Relaxed point defects in Mg3HgSe4 (P-43m)

Each is one defect in a periodic cell, named by the atoms that it adds and removes. Nearby atoms may have rearranged, and its site needn't be the most stable one. Unless it was free, the lattice is the bulk crystal's, which may come from another functional.

Li in place of one Mg atom (Hg6LiMg17Se24, charge +1), relaxed in r2SCAN+rVV10:
48
Lattice="-5.9795 -5.9795 5.9795 -5.9795 5.9795 5.9795 -5.9795 0 -11.9589" pbc="T T T"
Se -7.561 -1.576 -10.315
Se -7.681 1.549 -7.474
Se -10.448 4.436 -7.479
Hg -5.933 0.179 -6.144
Mg -8.932 -2.782 -5.894
Mg -9.086 2.925 -5.906
Se -7.245 -1.502 -4.519
Se -10.482 1.458 -4.364
Se -10.236 -3.863 -3.85
Mg -8.847 -0.097 -3.162
Mg -3.015 0.052 -3.078
Mg -5.994 2.967 -3.035
Li -12.446 -2.948 -2.947
Mg -11.924 2.977 -2.922
Se -10.203 -2.132 -2.13
Se -7.54 1.479 -1.616
Se -10.383 4.475 -1.557
Se -4.333 -1.494 -1.528
Se -13.602 1.611 -1.488
Mg -8.797 -3.113 -0.11
Mg -8.912 3 -0.082
Hg -5.965 -0.004 -0.048
Hg -12.301 0.344 0.354
Se -10.382 -4.353 1.451
Se -7.534 -1.542 1.463
Se -10.311 1.518 1.492
Se -4.469 1.513 1.538
Se -7.525 4.418 1.543
Se -13.599 -1.53 1.569
Mg -6.002 -2.953 2.965
Mg -8.938 -0.054 2.999
Mg -11.795 3.02 2.996
Mg -5.987 2.956 2.981
Mg -3.077 0 3.053
Mg -14.85 0.085 3.157
Se -7.572 -4.384 4.41
Se -10.407 -1.611 4.384
Se -7.548 1.549 4.433
Se -4.514 -1.548 4.489
Se -13.201 1.474 4.467
Hg -6.415 5.666 5.684
Mg -9.016 -2.983 6.022
Hg -6.098 -0.03 6.018
Mg -8.983 2.951 6.013
Hg -11.801 -0.148 6.075
Se -7.656 -1.49 7.521
Se -10.437 1.559 7.568
Mg -9.019 0.018 8.993

Li in place of one Mg atom (Hg12LiMg35Se48, charge -1), relaxed in r2SCAN+rVV10:
96
Lattice="5.9795 11.9589 5.9795 5.9795 5.9795 -11.9589 -5.9795 11.9589 -5.9795" pbc="T T T"
Hg 0.066 18.011 -17.871
Se 1.559 19.523 -16.349
Mg 0 14.963 -14.953
Mg 2.965 17.942 -14.968
Se 1.535 16.397 -13.491
Hg 0.015 11.971 -11.965
Mg 2.99 14.946 -11.969
Mg -2.984 14.954 -11.96
Hg -0.068 18.011 -12.037
Mg 2.972 20.94 -11.977
Hg 5.971 23.928 -11.962
Mg 3.016 8.986 -11.946
Hg 5.913 11.898 -11.899
Se 4.43 10.373 -10.378
Se 1.548 13.506 -10.41
Se -1.53 16.399 -10.428
Se 4.449 16.386 -10.421
Se 1.546 19.466 -10.427
Se 4.444 22.368 -10.42
Mg 3.015 5.985 -8.957
Mg 0.007 8.97 -8.972
Li 5.977 8.965 -8.979
Mg 3.013 11.937 -8.991
Mg 8.954 11.937 -8.959
Mg 5.984 14.923 -8.975
Mg -0.003 14.953 -8.976
Mg 2.989 17.93 -8.985
Mg 5.984 20.923 -8.974
Mg 2.989 23.918 -8.986
Se 4.419 7.568 -7.577
Se 7.54 10.361 -7.578
Se 1.542 10.416 -7.524
Se -1.548 13.509 -7.533
Se 4.442 13.49 -7.52
Se 1.55 16.391 -7.524
Se 7.52 16.385 -7.527
Se 4.434 19.475 -7.531
Se 1.544 22.372 -7.531
Se 7.521 22.369 -7.528
Se 4.433 25.46 -7.532
Hg 6.06 11.883 -6.072
Hg 0.02 5.986 -5.984
Mg -2.993 8.975 -5.984
Mg 3.014 8.952 -5.999
Hg -0.008 11.958 -5.993
Mg -3.015 14.931 -5.966
Mg 2.998 14.933 -5.988
Mg 8.972 14.943 -5.975
Hg -0.004 17.935 -5.987
Hg 5.996 17.947 -5.98
Mg 2.994 20.929 -5.986
Se 4.451 10.427 -4.458
Se 10.423 16.398 -4.455
Se 1.55 7.527 -4.432
Se -1.539 10.411 -4.439
Se 1.544 13.499 -4.437
Se 7.515 13.49 -4.449
Se -1.536 16.394 -4.446
Se 4.439 16.394 -4.447
Se 1.551 19.479 -4.441
Se 7.529 19.482 -4.435
Se 4.442 22.378 -4.446
Mg 0.003 2.991 -2.974
Mg -2.984 5.978 -2.986
Mg 2.992 5.965 -2.996
Mg 0.001 8.967 -2.989
Mg 5.983 8.969 -3.02
Mg 3 11.946 -3.008
Mg -0.004 14.945 -2.993
Mg 5.985 14.939 -3.006
Mg 2.994 17.932 -2.993
Mg 0.008 20.93 -2.991
Mg 2.988 23.909 -2.985
Se 4.443 7.526 -1.56
Se -1.546 13.498 -1.551
Se 4.434 13.501 -1.552
Se 7.518 16.385 -1.552
Se -1.543 19.485 -1.557
Se 1.539 4.449 -1.538
Se -1.537 7.522 -1.547
Se 1.552 10.415 -1.546
Se 1.543 16.393 -1.541
Se 4.435 19.48 -1.547
Se 1.533 22.378 -1.54
Mg 2.992 8.957 -0.003
Hg -0.003 11.964 -0.013
Hg 5.988 11.965 -0.005
Mg 2.996 14.948 0.001
Se 1.549 7.511 1.53
Se 4.444 10.413 1.532
Se 1.554 13.494 1.544
Se 7.527 13.503 1.545
Se 4.445 16.397 1.538
Se 1.546 19.48 1.544
Mg 3 11.95 2.997
Se 4.439 13.492 4.436
